Relaxed structures: F-43m GaSb(100) on R3c Ag3AsS3(11-20)

6 cells of GaSb(100) on 2 of Ag3AsS3(11-20), with [011] along [1-102]; the film is strained by +1.2% and −3.6% in the plane and +1.3% along its normal. The learned potential PET-MAD placed the film on the substrate, for up to three pairs of terminations. DFT then relaxed up to 6 Å on each side of the interface, with the rest of the substrate held and the rest of the film rigid, and the same atoms of each slab alone.

The interface (60 Ag, 20 As, 48 Ga, 60 S and 48 Sb atoms), relaxed in r2SCAN+rVV10:
236
Lattice="-3.0532 7.9772 0 -10.649 -7.9772 0 0 0 64" pbc="T T F"
S -9.632 -3.913 7.063
S -5.834 4.064 7.063
S -7.887 0.233 7.542
S -1.036 0.233 7.542
Ag -11.705 -5.183 7.637
Ag -7.907 2.795 7.637
Ag -11.347 -2.427 7.83
Ag -4.496 -2.428 7.83
Ag -9.972 -0.137 8.782
Ag -3.12 -0.137 8.782
As -8.455 -3.236 8.883
As -4.657 4.741 8.883
S -7.059 -5.064 8.982
S -3.261 2.913 8.982
As -10.354 -7.172 9.247
As -6.556 0.805 9.247
S -12.098 -1.048 9.605
S -5.246 -1.048 9.605
Ag -12.03 -4.182 10.373
Ag -8.232 3.795 10.373
S -9.627 -3.768 10.817
S -5.829 4.209 10.817
S -8.017 0.377 10.963
S -1.166 0.376 10.963
Ag -10.583 1.812 11.144
Ag -3.732 1.812 11.144
Ag -10.289 -1.586 11.743
Ag -3.438 -1.586 11.743
Ag -7.114 -1.595 12.146
Ag -3.317 6.383 12.146
Ag -10.774 -6.376 12.758
S -6.183 -3.733 12.814
Ag -6.976 1.601 12.758
S -2.385 4.244 12.814
S -11.332 0.349 12.94
S -4.481 0.349 12.94
Ag -8.465 -4.213 13.534
Ag -4.668 3.764 13.534
S -8.541 -0.98 14.472
S -1.69 -0.98 14.472
As -11.754 -3.103 14.598
As -4.903 -3.103 14.598
As -9.855 0.886 14.598
As -3.004 0.886 14.598
S -10.44 -4.968 14.725
S -6.642 3.009 14.725
Ag -13.418 -0.225 15.663
Ag -6.566 -0.224 15.663
S -6.38 -3.639 16.257
S -2.582 4.338 16.257
Ag -8.875 -2.387 16.439
S -11.135 0.255 16.383
S -4.284 0.255 16.383
Ag -5.077 5.59 16.439
Ag -9.013 -5.583 17.051
Ag -5.216 2.394 17.051
Ag -8.641 2.394 17.503
Ag -1.79 2.394 17.503
Ag -12.301 -2.387 18.116
Ag -5.449 -2.387 18.116
S -7.709 0.255 18.171
S -0.858 0.255 18.171
S -9.806 -3.639 18.297
S -6.008 4.338 18.297
Ag -9.992 -0.225 18.891
Ag -3.141 -0.225 18.891
S -7.015 -4.968 19.829
S -3.217 3.009 19.829
As -10.227 -7.091 19.956
As -8.328 -3.103 19.956
As -6.429 0.886 19.956
As -4.53 4.875 19.956
S -11.967 -0.98 20.082
S -5.116 -0.98 20.082
Ag -11.891 -4.213 21.02
Ag -8.093 3.764 21.02
S -7.907 0.349 21.614
S -1.056 0.349 21.614
S -9.608 -3.733 21.74
S -5.81 4.244 21.74
Ag -10.402 1.601 21.796
Ag -3.55 1.601 21.796
Ag -10.54 -1.595 22.408
Ag -3.689 -1.595 22.408
Ag -7.114 -1.595 22.86
Ag -3.317 6.383 22.86
Ag -10.774 -6.376 23.473
S -6.183 -3.733 23.528
Ag -6.976 1.601 23.473
S -2.385 4.244 23.528
S -11.332 0.349 23.654
S -4.481 0.349 23.654
Ag -8.465 -4.213 24.248
Ag -4.668 3.764 24.248
S -8.541 -0.98 25.186
S -1.69 -0.98 25.186
As -11.754 -3.103 25.313
As -4.903 -3.103 25.313
As -9.855 0.886 25.313
As -3.004 0.886 25.313
S -10.44 -4.968 25.439
S -6.642 3.009 25.439
Ag -13.418 -0.225 26.377
Ag -6.566 -0.224 26.377
S -6.38 -3.639 26.971
S -2.582 4.338 26.971
S -11.135 0.255 27.098
S -4.284 0.255 27.098
Ag -8.875 -2.387 27.153
Ag -5.077 5.59 27.153
Ag -8.91 -5.516 27.675
Ag -5.365 2.381 27.778
Ag -1.419 2.426 27.98
Ag -8.803 2.418 28.323
Ag -5.407 -2.212 28.812
S -7.722 0.25 28.782
Ag -12.599 -2.4 28.911
S -0.996 0.26 28.984
S -6.108 4.393 29
S -9.653 -3.653 29.077
Ag -10.011 -0.762 29.305
Ag -3.4 1.158 29.612
As -10.076 -6.949 30.424
As -7.856 -3.41 30.57
S -5.009 -0.514 30.681
S -12.046 -0.997 30.806
As -6.859 0.864 30.781
S -9.844 2.609 30.763
S -3.263 3.372 30.838
As -4.798 5.011 30.76
Ag -11.599 -3.919 31.408
S -8.291 -0.494 31.936
S -0.725 1.273 32.265
S -6.274 4.17 32.323
S -9.233 -3.589 32.37
Ag -10.444 0.943 32.595
Ag -3.404 0.867 32.707
Ag -4.824 -1.777 32.802
Ag -8.991 3.494 32.998
Ag -11.562 -1.621 33.227
Ga -9.916 -5.491 33.707
Ga -7.36 -0.376 34.055
Ga -4.989 4.736 34.184
Sb -2.531 -0.823 34.859
Sb -3.795 2.623 34.94
Sb -6.409 -2.577 34.991
Sb -11.897 0.452 34.97
Sb -8.006 1.913 35.017
Sb -10.866 -3.477 35.074
Ga -0.401 -0.276 36.41
Ga -8.688 -2.993 36.496
Ga -4.432 -1.658 36.569
Ga -9.957 1.096 36.616
Ga -5.909 2.361 36.558
Ga -2.044 3.593 36.678
Sb -7.755 -4.897 38.106
Sb -9.251 -0.956 38.097
Sb -5.212 0.345 38.108
Sb -1.119 1.633 38.12
Sb -6.704 4.341 38.12
Sb -2.712 5.723 38.068
Ga -9.767 -5.612 39.65
Ga -11.293 -1.623 39.65
Ga -7.235 -0.294 39.65
Ga -3.176 1.036 39.65
Ga -8.761 3.695 39.65
Ga -4.703 5.024 39.65
Sb -10.53 -3.618 41.197
Sb -6.471 -2.288 41.197
Sb -2.413 -0.959 41.197
Sb -12.057 0.371 41.197
Sb -7.998 1.7 41.197
Sb -3.94 3.03 41.197
Ga -8.501 -2.953 42.743
Ga -4.442 -1.624 42.743
Ga -10.027 1.036 42.743
Ga -5.969 2.365 42.743
Ga -1.91 3.695 42.743
Ga -3.437 7.683 42.743
Sb -7.737 -4.947 44.29
Sb -9.264 -0.959 44.29
Sb -5.205 0.371 44.29
Sb -1.147 1.7 44.29
Sb -6.732 4.359 44.29
Sb -2.674 5.689 44.29
Ga -9.767 -5.612 45.837
Ga -11.293 -1.623 45.837
Ga -7.235 -0.294 45.837
Ga -3.176 1.036 45.837
Ga -8.761 3.695 45.837
Ga -4.703 5.024 45.837
Sb -10.53 -3.618 47.384
Sb -6.471 -2.288 47.384
Sb -2.413 -0.959 47.384
Sb -12.057 0.371 47.384
Sb -7.998 1.7 47.384
Sb -3.94 3.03 47.384
Ga -8.501 -2.953 48.931
Ga -4.442 -1.624 48.931
Ga -10.027 1.036 48.931
Ga -5.969 2.365 48.931
Ga -1.91 3.695 48.931
Ga -3.437 7.683 48.931
Sb -7.737 -4.947 50.478
Sb -9.264 -0.959 50.478
Sb -5.205 0.371 50.478
Sb -1.147 1.7 50.478
Sb -6.732 4.359 50.478
Sb -2.674 5.689 50.478
Ga -9.767 -5.612 52.025
Ga -11.293 -1.623 52.025
Ga -7.235 -0.294 52.025
Ga -3.176 1.036 52.025
Ga -8.761 3.695 52.025
Ga -4.703 5.024 52.025
Sb -10.525 -3.605 53.564
Sb -6.467 -2.299 53.564
Sb -2.408 -0.946 53.564
Sb -12.053 0.36 53.564
Sb -7.994 1.714 53.564
Sb -3.935 3.019 53.564
Ga -4.439 -1.621 55.147
Ga -10.024 1.038 55.147
Ga -1.907 3.697 55.147
Ga -8.496 -2.957 55.162
Ga -5.964 2.361 55.162
Ga -3.432 7.679 55.162
Sb -8.05 -5.072 56.778
Sb -8.927 -0.829 56.776
Sb -5.518 0.246 56.778
Sb -0.809 1.83 56.776
Sb -6.395 4.489 56.776
Sb -2.986 5.565 56.778
Ga -11.278 -1.623 56.907
Ga -3.161 1.036 56.907
Ga -8.746 3.695 56.907

The strained slab of F-43m GaSb(100) alone (48 Ga and 48 Sb atoms), relaxed in r2SCAN+rVV10:
96
Lattice="-3.0532 7.9772 0 -10.649 -7.9772 0 0 0 35.84" pbc="T T F"
Ga -9.761 -5.61 6.864
Ga -7.229 -0.292 6.865
Ga -4.696 5.026 6.865
Sb -10.654 -3.242 6.953
Sb -6.336 -2.661 6.954
Sb -2.537 -0.582 6.954
Sb -11.921 -0.002 6.953
Sb -8.122 2.076 6.954
Sb -3.804 2.657 6.954
Ga -8.495 -2.952 8.604
Ga -4.436 -1.623 8.603
Ga -10.022 1.036 8.603
Ga -5.963 2.366 8.604
Ga -1.904 3.696 8.603
Ga -3.431 7.685 8.604
Sb -7.741 -4.951 10.179
Sb -9.248 -0.953 10.179
Sb -5.209 0.367 10.179
Sb -1.131 1.707 10.179
Sb -6.716 4.365 10.179
Sb -2.677 5.685 10.179
Ga -9.76 -5.612 11.725
Ga -11.287 -1.623 11.725
Ga -7.228 -0.294 11.725
Ga -3.169 1.036 11.725
Ga -8.755 3.695 11.725
Ga -4.696 5.025 11.725
Sb -10.523 -3.617 13.272
Sb -6.465 -2.288 13.272
Sb -2.406 -0.958 13.272
Sb -12.05 0.371 13.272
Sb -7.991 1.701 13.272
Sb -3.933 3.03 13.272
Ga -8.494 -2.952 14.819
Ga -4.435 -1.623 14.819
Ga -10.021 1.036 14.819
Ga -5.962 2.366 14.819
Ga -1.903 3.695 14.819
Ga -3.43 7.684 14.819
Sb -7.731 -4.947 16.365
Sb -9.257 -0.958 16.365
Sb -5.199 0.371 16.365
Sb -1.14 1.701 16.365
Sb -6.725 4.36 16.365
Sb -2.667 5.689 16.365
Ga -9.76 -5.612 17.912
Ga -11.287 -1.623 17.912
Ga -7.228 -0.294 17.912
Ga -3.169 1.036 17.912
Ga -8.755 3.695 17.912
Ga -4.696 5.025 17.912
Sb -10.523 -3.617 19.459
Sb -6.465 -2.288 19.459
Sb -2.406 -0.958 19.459
Sb -12.05 0.371 19.459
Sb -7.991 1.701 19.459
Sb -3.933 3.03 19.459
Ga -8.494 -2.952 21.006
Ga -4.435 -1.623 21.006
Ga -10.021 1.036 21.006
Ga -5.962 2.366 21.006
Ga -1.903 3.695 21.006
Ga -3.43 7.684 21.006
Sb -7.731 -4.947 22.553
Sb -9.257 -0.958 22.553
Sb -5.199 0.371 22.553
Sb -1.14 1.701 22.553
Sb -6.725 4.36 22.553
Sb -2.667 5.689 22.553
Ga -9.76 -5.612 24.1
Ga -11.287 -1.623 24.1
Ga -7.228 -0.294 24.1
Ga -3.169 1.036 24.1
Ga -8.755 3.695 24.1
Ga -4.696 5.025 24.1
Sb -10.519 -3.604 25.639
Sb -6.46 -2.299 25.639
Sb -2.402 -0.945 25.639
Sb -12.046 0.36 25.639
Sb -7.987 1.714 25.639
Sb -3.929 3.019 25.639
Ga -8.489 -2.957 27.237
Ga -4.432 -1.621 27.222
Ga -10.017 1.038 27.222
Ga -5.957 2.362 27.237
Ga -1.9 3.697 27.222
Ga -3.425 7.68 27.237
Sb -8.043 -5.071 28.853
Sb -8.92 -0.828 28.851
Sb -5.511 0.247 28.853
Sb -0.803 1.831 28.851
Sb -6.388 4.49 28.851
Sb -2.979 5.565 28.853
Ga -11.271 -1.623 28.982
Ga -3.154 1.036 28.982
Ga -8.739 3.696 28.982

The interface (60 Ag, 20 As, 48 Ga, 60 S and 48 Sb atoms), relaxed in r2SCAN+rVV10:
236
Lattice="-3.0532 7.9772 0 -10.649 -7.9772 0 0 0 64.8" pbc="T T F"
S -9.632 -3.913 6.744
S -5.834 4.064 6.744
S -7.887 0.233 7.223
S -1.036 0.233 7.223
Ag -11.705 -5.183 7.317
Ag -7.907 2.795 7.317
Ag -11.347 -2.427 7.511
Ag -4.496 -2.428 7.511
Ag -9.972 -0.137 8.463
Ag -3.12 -0.137 8.463
As -8.455 -3.236 8.563
As -4.657 4.741 8.563
S -7.059 -5.064 8.663
S -3.261 2.913 8.663
As -10.354 -7.172 8.928
As -6.556 0.805 8.928
S -12.098 -1.048 9.286
S -5.246 -1.048 9.286
Ag -12.03 -4.182 10.054
Ag -8.232 3.795 10.054
S -9.627 -3.768 10.498
S -5.829 4.209 10.498
S -8.017 0.377 10.644
S -1.166 0.376 10.644
Ag -10.583 1.812 10.824
Ag -3.732 1.812 10.824
Ag -10.289 -1.586 11.424
Ag -3.438 -1.586 11.424
Ag -7.114 -1.595 11.827
Ag -3.317 6.383 11.827
Ag -10.774 -6.376 12.439
Ag -6.976 1.601 12.439
S -6.183 -3.733 12.495
S -2.385 4.244 12.495
S -11.332 0.349 12.621
S -4.481 0.349 12.621
Ag -8.465 -4.213 13.215
Ag -4.668 3.764 13.215
S -8.541 -0.98 14.153
S -1.69 -0.98 14.153
As -11.754 -3.103 14.279
As -4.903 -3.103 14.279
As -9.855 0.886 14.279
As -3.004 0.886 14.279
S -10.44 -4.968 14.406
S -6.642 3.009 14.406
Ag -13.418 -0.225 15.344
Ag -6.566 -0.224 15.344
S -6.38 -3.639 15.938
S -2.582 4.338 15.938
Ag -8.875 -2.387 16.119
S -11.135 0.255 16.064
S -4.284 0.255 16.064
Ag -5.077 5.59 16.119
Ag -9.013 -5.583 16.732
Ag -5.216 2.394 16.732
Ag -8.641 2.394 17.184
Ag -1.79 2.394 17.184
Ag -12.301 -2.387 17.796
Ag -5.449 -2.387 17.796
S -7.709 0.255 17.852
S -0.858 0.255 17.852
S -9.806 -3.639 17.978
S -6.008 4.338 17.978
Ag -9.992 -0.225 18.572
Ag -3.141 -0.225 18.572
S -7.015 -4.968 19.51
S -3.217 3.009 19.51
As -10.227 -7.091 19.636
As -8.328 -3.103 19.636
As -6.429 0.886 19.636
As -4.53 4.875 19.636
S -11.967 -0.98 19.763
S -5.116 -0.98 19.763
Ag -11.891 -4.213 20.701
Ag -8.093 3.764 20.701
S -7.907 0.349 21.295
S -1.056 0.349 21.295
S -9.608 -3.733 21.421
S -5.81 4.244 21.421
Ag -10.402 1.601 21.476
Ag -3.55 1.601 21.476
Ag -10.54 -1.595 22.089
Ag -3.689 -1.595 22.089
Ag -7.114 -1.595 22.541
Ag -3.317 6.383 22.541
Ag -10.774 -6.376 23.153
S -6.183 -3.733 23.209
Ag -6.976 1.601 23.153
S -2.385 4.244 23.209
S -11.332 0.349 23.335
S -4.481 0.349 23.335
Ag -8.465 -4.213 23.929
Ag -4.668 3.764 23.929
S -8.541 -0.98 24.867
S -1.69 -0.98 24.867
As -11.754 -3.103 24.993
As -4.903 -3.103 24.993
As -9.855 0.886 24.993
As -3.004 0.886 24.993
S -10.44 -4.968 25.12
S -6.642 3.009 25.12
Ag -13.418 -0.225 26.058
Ag -6.566 -0.224 26.058
S -6.38 -3.639 26.652
S -2.582 4.338 26.652
Ag -8.875 -2.387 26.834
S -11.135 0.255 26.778
S -4.284 0.255 26.778
Ag -5.077 5.59 26.834
Ag -5.483 2.341 27.432
Ag -8.846 -5.586 27.632
Ag -1.343 2.401 27.605
Ag -8.665 2.403 27.983
Ag -12.652 -1.972 28.273
Ag -5.449 -2.283 28.55
S -0.988 0.218 28.649
S -7.623 0.261 28.61
S -6.074 4.389 28.672
S -9.641 -3.615 28.816
Ag -3.446 1.026 29.105
Ag -9.891 -0.353 29.27
Ag -11.727 -3.967 30.1
As -4.492 4.994 30.189
As -10.27 -7.101 30.334
S -11.964 -0.977 30.402
S -4.864 -0.678 30.401
S -9.982 2.784 30.35
S -3.307 3.122 30.445
As -8.049 -3.209 30.585
As -6.486 0.897 30.586
Ag -8.052 3.869 31.341
Ag -10.437 0.965 32.072
S -5.887 4.716 32.059
S -9.698 -3.551 32.227
S -7.832 -0.092 32.151
S -0.891 0.506 32.221
Ag -3.363 -0.426 32.532
Ag -1.165 2.93 32.768
Ag -12.151 -2.346 33
Sb -6.577 -2.084 33.013
Sb -5.133 2.546 33.127
Sb -12.296 0.211 33.963
Ga -8.791 -2.758 34.329
Ga -3.034 3.869 34.255
Ga -9.807 1.638 34.533
Ga -7.391 2.5 34.554
Ga -4.791 -1.075 34.684
Ga -2.188 -0.295 34.853
Sb -10.075 -0.853 35.797
Sb -3.612 5.88 35.925
Sb -8.443 -4.79 35.977
Sb -2.063 2.056 36.02
Sb -4.512 -3.32 36.092
Sb -6.097 0.711 36.112
Ga -10.587 -5.355 37.521
Ga -12.17 -1.37 37.493
Ga -6.567 -3.962 37.599
Ga -8.15 -0.073 37.566
Ga -4.03 1.337 37.62
Ga -5.536 5.281 37.618
Sb -9.87 -7.339 39.122
Sb -11.397 -3.35 39.122
Sb -7.338 -2.021 39.122
Sb -3.28 -0.691 39.122
Sb -8.865 1.968 39.122
Sb -4.806 3.297 39.122
Ga -9.367 -2.686 40.669
Ga -5.309 -1.356 40.669
Ga -1.25 -0.027 40.669
Ga -10.894 1.303 40.669
Ga -6.835 2.633 40.669
Ga -2.777 3.962 40.669
Sb -8.604 -4.68 42.215
Sb -4.545 -3.35 42.215
Sb -10.131 -0.691 42.215
Sb -6.072 0.638 42.215
Sb -2.014 1.968 42.215
Sb -3.54 5.956 42.215
Ga -10.633 -5.345 43.762
Ga -6.575 -4.015 43.762
Ga -12.16 -1.356 43.762
Ga -8.101 -0.027 43.762
Ga -4.043 1.303 43.762
Ga -5.569 5.292 43.762
Sb -9.87 -7.339 45.309
Sb -11.397 -3.35 45.309
Sb -7.338 -2.021 45.309
Sb -3.28 -0.691 45.309
Sb -8.865 1.968 45.309
Sb -4.806 3.297 45.309
Ga -9.367 -2.686 46.856
Ga -5.309 -1.356 46.856
Ga -1.25 -0.027 46.856
Ga -10.894 1.303 46.856
Ga -6.835 2.633 46.856
Ga -2.777 3.962 46.856
Sb -8.604 -4.68 48.403
Sb -4.545 -3.35 48.403
Sb -10.131 -0.691 48.403
Sb -6.072 0.638 48.403
Sb -2.014 1.968 48.403
Sb -3.54 5.956 48.403
Ga -10.633 -5.345 49.95
Ga -6.575 -4.015 49.95
Ga -12.16 -1.356 49.95
Ga -8.101 -0.027 49.95
Ga -4.043 1.303 49.95
Ga -5.569 5.292 49.95
Sb -9.87 -7.339 51.497
Sb -11.397 -3.35 51.497
Sb -7.338 -2.021 51.497
Sb -3.28 -0.691 51.497
Sb -8.865 1.968 51.497
Sb -4.806 3.297 51.497
Ga -9.34 -2.695 53.05
Ga -5.337 -1.345 53.052
Ga -1.223 -0.036 53.05
Ga -10.922 1.314 53.052
Ga -6.808 2.623 53.05
Ga -2.805 3.973 53.052
Sb -4.537 -3.349 54.588
Sb -10.122 -0.69 54.588
Sb -2.005 1.97 54.588
Sb -8.599 -4.677 54.66
Sb -6.067 0.641 54.66
Sb -3.535 5.959 54.66
Ga -10.824 -4.837 56.078
Ga -6.362 -4.538 56.068
Ga -11.948 -1.879 56.068
Ga -8.292 0.482 56.078
Ga -3.83 0.78 56.068
Ga -5.76 5.8 56.078
Sb -11.425 -3.363 58.069
Sb -3.308 -0.704 58.069
Sb -8.893 1.955 58.069

The strained slab of F-43m GaSb(100) alone (48 Ga and 48 Sb atoms), relaxed in r2SCAN+rVV10:
96
Lattice="-3.0532 7.9772 0 -10.649 -7.9772 0 0 0 40.32" pbc="T T F"
Sb -4.856 3.433 7.356
Sb -6.682 -2.524 7.715
Ga -8.938 2.992 8.555
Sb -11.061 1.403 9.097
Ga -6.594 2.636 9.084
Ga -3.518 3.763 9.432
Ga -5.033 -1.386 9.519
Ga -8.528 -2.437 9.565
Ga -2.616 -0.508 9.641
Sb -2.089 1.933 10.735
Sb -3.608 6.042 10.746
Sb -10.084 -0.657 10.834
Sb -6.075 0.672 10.838
Sb -8.672 -4.643 11.033
Sb -7.472 4.494 10.99
Ga -10.794 -5.401 12.448
Ga -12.212 -1.365 12.388
Ga -8.049 0.006 12.438
Ga -4.062 1.315 12.426
Ga -6.519 -3.995 12.471
Ga -5.49 5.306 12.49
Sb -9.881 -7.34 13.996
Sb -11.408 -3.351 13.996
Sb -7.349 -2.022 13.996
Sb -3.291 -0.692 13.996
Sb -8.876 1.967 13.996
Sb -4.817 3.296 13.996
Ga -9.379 -2.687 15.543
Ga -5.32 -1.357 15.543
Ga -1.262 -0.028 15.543
Ga -10.905 1.302 15.543
Ga -6.847 2.631 15.543
Ga -2.788 3.961 15.543
Sb -8.616 -4.681 17.09
Sb -4.557 -3.351 17.09
Sb -10.142 -0.692 17.09
Sb -6.084 0.637 17.09
Sb -2.025 1.967 17.09
Sb -3.552 5.955 17.09
Ga -10.645 -5.346 18.637
Ga -6.586 -4.016 18.637
Ga -12.171 -1.357 18.637
Ga -8.113 -0.028 18.637
Ga -4.054 1.302 18.637
Ga -5.581 5.29 18.637
Sb -9.881 -7.34 20.183
Sb -11.408 -3.351 20.183
Sb -7.349 -2.022 20.183
Sb -3.291 -0.692 20.183
Sb -8.876 1.967 20.183
Sb -4.817 3.296 20.183
Ga -9.379 -2.687 21.73
Ga -5.32 -1.357 21.73
Ga -1.262 -0.028 21.73
Ga -10.905 1.302 21.73
Ga -6.847 2.631 21.73
Ga -2.788 3.961 21.73
Sb -8.616 -4.681 23.277
Sb -4.557 -3.351 23.277
Sb -10.142 -0.692 23.277
Sb -6.084 0.637 23.277
Sb -2.025 1.967 23.277
Sb -3.552 5.955 23.277
Ga -10.645 -5.346 24.824
Ga -6.586 -4.016 24.824
Ga -12.171 -1.357 24.824
Ga -8.113 -0.028 24.824
Ga -4.054 1.302 24.824
Ga -5.581 5.29 24.824
Sb -9.881 -7.34 26.371
Sb -11.408 -3.351 26.371
Sb -7.349 -2.022 26.371
Sb -3.291 -0.692 26.371
Sb -8.876 1.967 26.371
Sb -4.817 3.296 26.371
Ga -9.352 -2.696 27.924
Ga -5.348 -1.346 27.927
Ga -1.235 -0.037 27.924
Ga -10.933 1.313 27.927
Ga -6.82 2.622 27.924
Ga -2.816 3.972 27.927
Sb -8.61 -4.678 29.534
Sb -4.548 -3.35 29.462
Sb -10.133 -0.691 29.462
Sb -6.078 0.64 29.534
Sb -2.016 1.968 29.462
Sb -3.546 5.958 29.534
Ga -6.374 -4.539 30.942
Ga -11.959 -1.88 30.942
Ga -3.842 0.779 30.942
Ga -10.835 -4.838 30.953
Ga -8.303 0.48 30.953
Ga -5.771 5.799 30.953
Sb -11.437 -3.364 32.943
Sb -3.32 -0.705 32.943
Sb -8.905 1.954 32.943
